Relaxed structures: Al0.3125Ga0.6875P/AlAs0.3125P0.6875 on Al0.5625Ga0.4375P(001)

Each layer is strained to the substrate's lattice, and an alloy is one quasirandom cell.

Bulk Al0.3125Ga0.6875P, strained in its (001) plane (5 Al, 11 Ga and 16 P atoms), relaxed in r2SCAN+rVV10:
32
Lattice="7.7089 0 0 0 7.7089 0 0 0 10.876" pbc="T T T"
Ga 3.855 3.857 0.68
Al 7.707 3.856 0.677
Al 3.856 7.708 0.682
Al 7.708 7.707 0.68
P 1.927 0 2.042
P 1.927 3.855 2.041
P 5.782 3.856 2.042
P 5.782 7.707 2.043
Ga 1.929 1.928 3.405
Al 5.78 1.927 3.402
Ga 1.929 5.781 3.404
Ga 5.781 5.78 3.404
P 0 1.928 4.761
P 3.855 1.927 4.763
P 0 5.78 4.76
P 3.856 5.781 4.761
Ga 0.001 3.856 6.118
Ga 3.853 3.856 6.118
Ga 0.002 7.707 6.118
Ga 3.853 7.707 6.117
P 1.928 3.856 7.474
P 5.781 3.855 7.473
P 1.929 7.708 7.476
P 5.781 7.708 7.474
Al 1.927 1.929 8.833
Ga 5.78 1.928 8.831
Ga 1.928 5.78 8.83
Ga 5.781 5.78 8.832
P -0.001 1.927 10.194
P 3.854 1.927 10.195
P 0.001 5.782 10.192
P 3.853 5.782 10.193

Bulk AlAs0.3125P0.6875, strained in its (001) plane (16 Al, 5 As and 11 P atoms), relaxed in r2SCAN+rVV10:
32
Lattice="7.7089 0 0 0 7.7089 0 0 0 11.1925" pbc="T T T"
Al 3.901 0 0.652
Al 7.662 0.006 0.66
Al 7.706 3.848 0.687
Al 3.857 3.854 0.679
As 1.933 0.009 2.064
P 5.776 0.009 2.065
P 1.933 3.845 2.061
P 5.776 3.845 2.063
Al 5.779 5.785 3.415
Al 5.742 1.923 3.452
Al 1.969 1.969 3.497
Al 1.929 5.739 3.46
P 3.87 1.924 4.897
As 7.695 1.924 4.895
As 3.869 5.785 4.898
As 7.694 5.785 4.897
Al 3.856 0.041 6.333
Al 3.902 3.814 6.304
Al 7.661 3.853 6.342
Al 7.708 0.002 6.371
P 1.936 0.006 7.73
P 5.773 0.006 7.73
As 1.936 3.849 7.73
P 5.772 3.849 7.732
Al 5.781 1.931 9.105
Al 1.933 5.823 9.142
Al 5.775 5.778 9.098
Al 1.927 1.887 9.15
P 3.869 1.93 10.493
P 7.694 1.929 10.493
P 3.869 5.779 10.493
P 7.694 5.779 10.493

A superlattice of the two layers (33 Al, 9 As, 15 Ga and 39 P atoms), relaxed in r2SCAN:
96
Lattice="7.7089 0 0 0 7.7089 0 0 0 33.1043" pbc="T T T"
Al 0.001 0.002 0.703
Al 3.854 0.042 0.669
Ga 3.864 3.821 0.684
Al 7.701 3.853 0.718
P 1.937 0.009 2.047
P 5.773 0.009 2.047
P 1.937 3.846 2.051
P 5.775 3.846 2.067
Ga 1.931 1.928 3.422
Al 5.78 1.923 3.424
Ga 1.94 5.782 3.403
Ga 5.771 5.785 3.407
P 0.001 1.927 4.774
P 3.854 1.926 4.779
P 0.001 5.783 4.753
P 3.855 5.783 4.772
Ga 0.002 3.861 6.121
Ga 3.853 3.858 6.128
Ga 0.003 7.703 6.123
Ga 3.853 7.706 6.13
P 1.926 3.857 7.481
P 5.783 3.857 7.48
P 1.927 7.707 7.483
P 5.783 7.706 7.481
Al 1.926 1.928 8.836
Ga 5.781 1.928 8.836
Ga 1.928 5.781 8.836
Ga 5.781 5.78 8.839
P 0.001 1.925 10.196
P 3.853 1.925 10.197
P 0.002 5.784 10.195
P 3.852 5.785 10.196
Al 0.001 3.856 11.546
Ga 3.852 3.858 11.551
Al 3.856 7.707 11.562
Al 7.707 7.707 11.557
P 1.924 3.857 12.912
P 5.783 3.854 12.898
P 1.926 7.706 12.918
P 5.783 7.704 12.92
Ga 1.928 1.93 14.273
Al 5.78 1.936 14.263
Ga 1.925 5.778 14.281
Ga 5.785 5.767 14.27
P 3.861 1.939 15.628
P 7.702 1.94 15.629
P 3.86 5.77 15.633
P 7.703 5.769 15.649
Al 3.888 0.001 16.965
Al 7.673 0.01 16.978
Al 0 3.844 17.025
Al 3.855 3.853 17.01
As 1.934 0.008 18.388
P 5.774 0.01 18.368
P 1.935 3.844 18.39
P 5.774 3.844 18.387
Al 5.779 5.79 19.725
Al 5.741 1.918 19.765
Al 1.97 1.966 19.817
Al 1.929 5.74 19.779
P 3.872 1.922 21.21
As 7.693 1.922 21.205
As 3.871 5.786 21.209
As 7.691 5.787 21.207
Al 3.857 0.039 22.641
Al 3.903 3.814 22.61
Al 7.66 3.853 22.646
Al 7.707 0.002 22.678
P 1.936 0.006 24.032
P 5.773 0.005 24.032
As 1.936 3.849 24.03
P 5.772 3.848 24.035
Al 1.927 1.887 25.447
Al 5.781 1.93 25.402
Al 1.932 5.822 25.44
Al 5.776 5.778 25.395
P 3.87 1.927 26.785
P 7.693 1.927 26.785
P 3.87 5.781 26.785
P 7.693 5.782 26.787
Al 3.904 0 28.136
Al 7.659 0.006 28.146
Al 7.706 3.847 28.163
Al 3.857 3.854 28.155
As 1.934 0.01 29.539
P 1.933 3.843 29.528
P 5.776 3.845 29.533
P 5.774 0.009 29.557
Al 5.739 1.936 30.933
Al 1.927 5.735 30.922
Al 5.78 5.774 30.892
Al 1.97 1.972 30.965
P 3.863 1.937 32.365
As 7.701 1.936 32.36
As 3.861 5.779 32.361
As 7.701 5.773 32.362
